Relaxed structures: Cmce CoGe2(110) on Pm-3m TaIr3(110)

2 cells of CoGe2(110) on 3 of TaIr3(110), with [001] along [1-10]; the film is strained by −1.6% and −3.7% in the plane and +2.5% along its normal. The learned potential PET-MAD placed the film on the substrate, for up to three pairs of terminations. DFT then relaxed up to 6 Å on each side of the interface, with the rest of the substrate held and the rest of the film rigid, and the same atoms of each slab alone.

The interface (20 Co, 40 Ge, 45 Ir and 15 Ta atoms), relaxed in r2SCAN+rVV10:
120
Lattice="0 5.4956 0 -11.658 0 0 0 0 40.32" pbc="T T F"
Ta -7.771 2.75 7.416
Ta -3.885 2.75 7.416
Ta 0.001 2.75 7.416
Ir -7.772 5.491 7.389
Ir -3.886 5.491 7.389
Ir 0 5.491 7.389
Ir -9.716 1.389 8.568
Ir -5.83 1.389 8.568
Ir -1.944 1.389 8.568
Ir -9.715 4.103 8.569
Ir -5.829 4.103 8.569
Ir -1.943 4.103 8.569
Ta -7.774 0 10.005
Ta -3.888 0 10.005
Ta -0.002 0 10.005
Ir -7.773 2.747 10.006
Ir -3.887 2.747 10.006
Ir -0.001 2.747 10.006
Ir -9.715 1.374 11.388
Ir -5.829 1.374 11.388
Ir -1.943 1.374 11.388
Ir -9.715 4.12 11.39
Ir -5.829 4.12 11.39
Ir -1.943 4.12 11.39
Ir -7.772 0 12.769
Ir -3.886 0 12.769
Ir 0 0 12.769
Ta -7.772 2.748 12.769
Ta -3.886 2.748 12.769
Ta 0 2.748 12.769
Ir -9.715 1.374 14.143
Ir -5.829 1.374 14.143
Ir -1.943 1.374 14.143
Ir -9.715 4.122 14.143
Ir -5.829 4.122 14.143
Ir -1.943 4.122 14.143
Ir -7.771 2.75 15.525
Ir -3.894 2.746 15.5
Ir -11.651 2.754 15.497
Ta -3.888 5.491 15.519
Ta -11.654 5.494 15.556
Ta -7.77 5.494 15.565
Ir -1.94 1.369 16.843
Ir -1.945 4.125 16.85
Ir -9.703 1.371 16.851
Ir -5.832 1.375 16.902
Ir -9.699 4.117 16.912
Ir -5.833 4.121 16.864
Ir -11.65 5.494 18.209
Ir -3.873 5.494 18.201
Ta -11.637 2.732 18.31
Ta -7.791 2.74 18.307
Ta -3.897 2.771 18.286
Ir -7.77 5.494 18.259
Ir -9.712 1.4 19.53
Ir -1.983 1.441 19.525
Ir -5.847 4.071 19.569
Ir -1.902 4.147 19.617
Ir -5.771 1.351 19.653
Ir -9.788 4.139 19.795
Ge -4.027 5.389 20.781
Co -11.604 2.433 20.88
Co -3.9 2.835 20.871
Ge -7.721 3.997 21.18
Ge -1.196 0.447 21.518
Ge -7.287 1.247 21.55
Ge -10.367 0.245 21.678
Co -9.292 2.357 21.872
Ge -1.867 3.266 21.867
Co -5.037 1.2 22.48
Ge -5.27 3.499 22.646
Ge -11.185 3.123 23.092
Co -6.964 5.038 23.196
Co -1.185 4.957 23.508
Ge -8.815 0.911 23.85
Ge -3.065 0.89 23.811
Ge -8.701 3.614 23.881
Ge -2.975 3.635 24.119
Co -10.571 4.961 24.423
Co -4.824 4.949 24.476
Ge -6.176 1.37 24.563
Ge -0.318 1.369 24.66
Ge -6.668 4.091 25.589
Ge -0.8 4.068 25.7
Co -8.097 2.223 25.755
Co -2.305 2.174 25.787
Ge -9.94 0.788 26.411
Ge -4.111 0.788 26.411
Ge -9.978 3.592 26.428
Ge -4.149 3.592 26.428
Co -5.953 2.147 27.006
Co -0.124 2.147 27.006
Ge -7.419 0.29 27.232
Ge -1.59 0.29 27.232
Ge -7.899 3.042 28.13
Ge -2.07 3.042 28.13
Co -9.377 4.923 28.339
Co -3.548 4.923 28.339
Ge -11.202 0.831 28.959
Ge -5.373 0.831 28.959
Ge -11.231 3.531 28.952
Ge -5.402 3.531 28.952
Co -7.198 4.943 29.529
Co -1.369 4.943 29.529
Ge -8.65 1.332 29.762
Ge -2.821 1.332 29.762
Ge -9.136 4.105 30.65
Ge -3.307 4.105 30.65
Co -10.617 2.203 30.808
Co -4.788 2.203 30.808
Ge -6.589 0.783 31.535
Ge -0.76 0.783 31.535
Ge -6.575 3.62 31.594
Ge -0.746 3.62 31.594
Co -8.393 2.236 31.939
Co -2.564 2.236 31.939
Ge -9.85 0.534 32.379
Ge -4.021 0.534 32.379
Ge -10.137 3.572 32.973
Ge -4.308 3.572 32.973

The strained slab of Cmce CoGe2(110) alone (20 Co and 40 Ge atoms), relaxed in r2SCAN+rVV10:
60
Lattice="0 5.4956 0 -11.658 0 0 0 0 25.6" pbc="T T F"
Co -11.58 2.335 6.793
Ge -1.583 3.975 7.005
Ge -4.238 4.836 7.134
Ge -1.781 1.011 7.216
Ge -7.908 3.915 7.215
Ge -7.294 0.974 7.415
Co -3.45 2.692 7.727
Co -9.301 2.18 7.774
Ge -10.841 0.415 7.975
Co -5.177 0.984 8.4
Ge -5.533 3.202 8.657
Ge -11.256 3.182 8.874
Co -6.97 4.902 9.223
Co -1.079 5.075 9.175
Ge -3.029 0.949 9.602
Ge -8.763 0.853 9.735
Ge -8.776 3.536 9.74
Ge -2.856 3.653 9.769
Co -4.761 4.883 10.317
Co -10.579 4.987 10.306
Ge -6.189 1.274 10.514
Ge -0.354 1.417 10.5
Ge -6.661 4.06 11.461
Ge -0.841 4.108 11.451
Co -8.116 2.204 11.632
Co -2.307 2.197 11.621
Ge -9.937 0.793 12.237
Ge -4.108 0.793 12.237
Ge -9.975 3.597 12.254
Ge -4.146 3.597 12.254
Co -5.95 2.152 12.832
Co -0.121 2.152 12.832
Ge -7.417 0.295 13.057
Ge -1.588 0.295 13.057
Ge -7.896 3.047 13.956
Ge -2.067 3.047 13.956
Co -9.375 4.928 14.164
Co -3.546 4.928 14.164
Ge -11.2 0.836 14.785
Ge -5.371 0.836 14.785
Ge -11.228 3.536 14.777
Ge -5.399 3.536 14.777
Co -7.196 4.948 15.354
Co -1.367 4.948 15.354
Ge -8.647 1.337 15.587
Ge -2.818 1.337 15.587
Ge -9.133 4.11 16.475
Ge -3.304 4.11 16.475
Co -10.614 2.208 16.633
Co -4.785 2.208 16.633
Ge -6.587 0.789 17.36
Ge -0.758 0.789 17.36
Ge -6.572 3.625 17.419
Ge -0.743 3.625 17.419
Co -8.39 2.241 17.765
Co -2.561 2.241 17.765
Ge -9.847 0.539 18.205
Ge -4.018 0.539 18.205
Ge -10.134 3.577 18.799
Ge -4.305 3.577 18.799

The interface (20 Co, 40 Ge, 45 Ir and 15 Ta atoms), relaxed in r2SCAN+rVV10:
120
Lattice="0 5.4956 0 -11.658 0 0 0 0 38.4" pbc="T T F"
Ta -7.771 2.75 6.537
Ta -3.885 2.75 6.537
Ta 0.001 2.75 6.537
Ir -7.772 5.491 6.511
Ir -3.886 5.491 6.511
Ir 0 5.491 6.511
Ir -9.716 1.389 7.69
Ir -5.83 1.389 7.69
Ir -1.944 1.389 7.69
Ir -9.715 4.103 7.691
Ir -5.829 4.103 7.691
Ir -1.943 4.103 7.691
Ta -7.774 0 9.127
Ta -3.888 0 9.127
Ta -0.002 0 9.127
Ir -7.773 2.747 9.127
Ir -3.887 2.747 9.127
Ir -0.001 2.747 9.127
Ir -9.715 1.374 10.51
Ir -5.829 1.374 10.51
Ir -1.943 1.374 10.51
Ir -9.715 4.12 10.512
Ir -5.829 4.12 10.512
Ir -1.943 4.12 10.512
Ir -7.772 0 11.891
Ir -3.886 0 11.891
Ir 0 0 11.891
Ta -7.772 2.748 11.891
Ta -3.886 2.748 11.891
Ta 0 2.748 11.891
Ir -9.715 1.374 13.265
Ir -5.829 1.374 13.265
Ir -1.943 1.374 13.265
Ir -9.715 4.122 13.265
Ir -5.829 4.122 13.265
Ir -1.943 4.122 13.265
Ta -7.779 0.006 14.631
Ir -7.779 2.743 14.63
Ir -3.885 2.748 14.624
Ta -11.644 0.002 14.68
Ta -3.891 0 14.665
Ir -11.648 2.743 14.658
Ir -9.706 1.367 16.024
Ir -5.841 1.375 15.994
Ir -1.94 1.386 15.971
Ir -9.705 4.113 16.004
Ir -5.855 4.113 15.989
Ir -1.931 4.115 15.984
Ir -3.923 0.006 17.31
Ta -3.888 2.829 17.339
Ir -7.741 5.447 17.315
Ir -0.006 5.459 17.398
Ta -7.743 2.735 17.502
Ta -0.001 2.745 17.459
Ir -2.091 1.342 18.637
Ir -9.678 4.038 18.716
Ir -2.015 4.164 18.683
Ir -9.712 1.278 18.802
Ir -5.633 1.448 18.782
Ir -5.758 4.116 18.822
Ge -7.51 0.333 19.74
Ge -0.22 1.009 20.091
Co -7.791 2.682 20.137
Ge -3.811 1.326 20.615
Co -1.877 2.772 20.626
Ge -3.852 4.16 20.578
Ge -9.718 4.079 21.116
Ge -9.573 1.471 21.27
Co -5.628 2.754 21.264
Ge -1.08 4.707 21.614
Ge -7.138 4.455 21.749
Co -11.46 2.71 21.78
Ge -7.376 1.775 22.619
Co -3.187 5.421 22.581
Ge -1.791 1.815 22.74
Co -9.004 5.416 22.935
Ge -4.948 4.001 23.345
Ge -4.925 1.334 23.355
Ge -10.87 1.317 23.605
Ge -10.84 4.063 23.612
Co -6.752 5.402 24.009
Co -1.071 5.435 24.032
Ge -8.218 3.5 24.266
Ge -2.497 3.589 24.262
Ge -8.716 0.775 25.207
Ge -2.924 0.823 25.21
Co -10.187 2.671 25.432
Co -4.395 2.665 25.385
Ge -6.219 1.289 26.013
Ge -0.39 1.289 26.013
Ge -6.207 4.09 26.026
Ge -0.378 4.09 26.026
Co -8.036 2.678 26.613
Co -2.207 2.678 26.613
Ge -9.503 4.572 26.802
Ge -3.674 4.572 26.802
Ge -9.994 1.821 27.733
Ge -4.165 1.821 27.733
Co -11.469 5.441 27.945
Co -5.64 5.441 27.945
Ge -7.456 1.323 28.546
Ge -1.627 1.323 28.546
Ge -7.455 4.025 28.563
Ge -1.626 4.025 28.563
Co -9.296 5.423 29.073
Co -3.467 5.423 29.073
Ge -10.71 3.56 29.334
Ge -4.881 3.56 29.334
Co -6.813 2.66 30.408
Co -0.984 2.66 30.408
Ge -11.229 0.778 30.462
Ge -5.4 0.778 30.462
Ge -8.549 1.209 31.06
Ge -2.72 1.209 31.06
Ge -8.557 4.155 31.137
Ge -2.728 4.155 31.137
Co -10.312 2.684 31.43
Co -4.483 2.684 31.43
Ge -6.001 4.308 31.924
Ge -0.172 4.308 31.924

The strained slab of Cmce CoGe2(110) alone (20 Co and 40 Ge atoms), relaxed in r2SCAN+rVV10:
60
Lattice="0 5.4956 0 -11.658 0 0 0 0 25.6" pbc="T T F"
Ge -6.435 1.051 6.896
Ge -0.607 1.051 6.896
Co -7.979 2.666 7.338
Co -2.15 2.666 7.338
Ge -9.748 1.218 7.656
Ge -3.919 1.218 7.656
Ge -9.733 4.136 7.781
Ge -3.904 4.136 7.781
Co -11.498 2.729 8.393
Co -5.669 2.729 8.393
Ge -7.093 4.587 8.352
Ge -1.264 4.587 8.352
Ge -7.59 1.796 9.472
Ge -1.761 1.796 9.472
Co -9.001 5.43 9.717
Co -3.172 5.43 9.717
Ge -10.838 1.338 10.252
Ge -5.009 1.338 10.252
Ge -10.845 4.042 10.289
Ge -5.016 4.042 10.289
Co -6.839 5.418 10.846
Co -1.01 5.418 10.846
Ge -8.294 3.531 11.063
Ge -2.465 3.531 11.063
Ge -8.793 0.787 12.01
Ge -2.964 0.787 12.01
Co -10.249 2.665 12.207
Co -4.42 2.665 12.207
Ge -6.251 1.273 12.798
Ge -0.422 1.273 12.798
Ge -6.239 4.074 12.811
Ge -0.41 4.074 12.811
Co -8.068 2.662 13.399
Co -2.239 2.662 13.399
Ge -9.535 4.556 13.587
Ge -3.706 4.556 13.587
Ge -10.026 1.805 14.518
Ge -4.197 1.805 14.518
Co -11.501 5.425 14.731
Co -5.672 5.425 14.731
Ge -7.487 1.307 15.332
Ge -1.658 1.307 15.332
Ge -7.487 4.008 15.348
Ge -1.658 4.008 15.348
Co -9.328 5.407 15.859
Co -3.499 5.407 15.859
Ge -10.742 3.544 16.119
Ge -4.913 3.544 16.119
Ge -11.261 0.762 17.247
Ge -5.432 0.762 17.247
Co -6.845 2.644 17.194
Co -1.016 2.644 17.194
Ge -8.581 1.193 17.845
Ge -2.752 1.193 17.845
Ge -8.589 4.139 17.923
Ge -2.76 4.139 17.923
Co -10.344 2.668 18.215
Co -4.515 2.668 18.215
Ge -6.033 4.292 18.709
Ge -0.204 4.292 18.709

The interface (20 Co, 40 Ge, 45 Ir and 15 Ta atoms), relaxed in r2SCAN+rVV10:
120
Lattice="0 5.4956 0 -11.658 0 0 0 0 40.32" pbc="T T F"
Ir -9.715 1.356 7.334
Ir -5.829 1.356 7.334
Ir -1.943 1.356 7.334
Ir -9.712 4.144 7.332
Ir -5.826 4.144 7.332
Ir -1.94 4.144 7.332
Ta -7.771 0.003 8.507
Ta -3.885 0.003 8.507
Ta 0.001 0.003 8.507
Ir -11.655 2.75 8.616
Ir -7.769 2.75 8.616
Ir -3.883 2.75 8.616
Ir -9.713 1.372 9.973
Ir -5.827 1.372 9.973
Ir -1.941 1.372 9.973
Ir -9.716 4.121 9.974
Ir -5.83 4.121 9.974
Ir -1.944 4.121 9.974
Ir -7.772 0.001 11.332
Ir -3.886 0.001 11.332
Ir 0 0.001 11.332
Ta -7.773 2.749 11.315
Ta -3.887 2.749 11.315
Ta -0.001 2.749 11.315
Ir -9.715 1.374 12.708
Ir -5.829 1.374 12.708
Ir -1.943 1.374 12.708
Ir -9.715 4.122 12.708
Ir -5.829 4.122 12.708
Ir -1.943 4.122 12.708
Ta -7.772 0 14.082
Ta -3.886 0 14.082
Ta 0 0 14.082
Ir -7.772 2.748 14.082
Ir -3.886 2.748 14.082
Ir 0 2.748 14.082
Ir -5.822 1.372 15.449
Ir -9.717 1.374 15.471
Ir -1.946 1.381 15.464
Ir -9.718 4.118 15.466
Ir -5.827 4.119 15.46
Ir -1.941 4.12 15.461
Ta -7.788 2.746 16.826
Ta -3.875 2.74 16.825
Ir -3.883 5.488 16.829
Ir -0.012 5.494 16.811
Ta -11.652 2.748 16.851
Ir -7.772 5.493 16.855
Ir -9.736 1.359 18.227
Ir -5.828 1.365 18.204
Ir -9.719 4.097 18.198
Ir -5.831 4.104 18.209
Ir -1.922 4.085 18.219
Ir -1.924 1.371 18.274
Ta -3.856 5.492 19.448
Ta -0.045 0.003 19.485
Ta -7.759 5.489 19.542
Ir -7.793 2.695 19.554
Ir -3.854 2.734 19.633
Ir -11.576 2.785 19.802
Co -5.896 1.235 20.703
Ge -5.945 3.631 20.835
Co -1.816 1.211 20.898
Ge -9.689 1.375 21.118
Ge -9.506 3.975 21.076
Ge -3.947 1.238 21.829
Ge -3.443 4.129 21.752
Co -11.367 5.169 21.81
Ge -0.922 3.23 22.045
Ge -7.074 1.291 22.692
Co -5.686 4.99 22.659
Co -8.766 2.697 23.091
Ge -1.229 0.733 23.174
Co -2.78 2.57 23.334
Ge -10.413 1.255 23.894
Ge -10.456 4.099 23.884
Ge -4.73 1.199 24.188
Ge -4.476 3.917 24.212
Ge -7.819 4.618 24.328
Co -0.56 2.642 24.51
Co -6.467 2.806 24.482
Ge -1.958 4.523 24.767
Ge -8.256 1.83 25.64
Ge -2.44 1.783 25.701
Co -9.675 5.459 25.762
Co -3.883 5.403 25.951
Ge -11.584 1.318 26.51
Ge -5.755 1.318 26.51
Ge -11.545 4.008 26.493
Ge -5.716 4.008 26.493
Co -7.558 5.368 27.088
Co -1.729 5.368 27.088
Ge -9.025 3.511 27.314
Ge -3.196 3.511 27.314
Ge -9.504 0.767 28.212
Ge -3.675 0.767 28.212
Co -10.983 2.649 28.421
Co -5.154 2.649 28.421
Ge -7.007 1.256 29.034
Ge -1.178 1.256 29.034
Ge -6.979 4.052 29.041
Ge -1.15 4.052 29.041
Co -8.804 2.668 29.611
Co -2.975 2.668 29.611
Ge -10.255 4.553 29.843
Ge -4.426 4.553 29.843
Ge -10.741 1.83 30.731
Ge -4.912 1.83 30.731
Co -6.393 5.424 30.889
Co -0.564 5.424 30.889
Ge -8.195 4.004 31.616
Ge -2.366 4.004 31.616
Ge -8.181 1.346 31.675
Ge -2.352 1.346 31.675
Co -9.998 5.457 32.021
Co -4.169 5.457 32.021
Ge -11.455 3.755 32.461
Ge -5.626 3.755 32.461
Ge -5.913 1.298 33.055
Ge -0.084 1.298 33.055
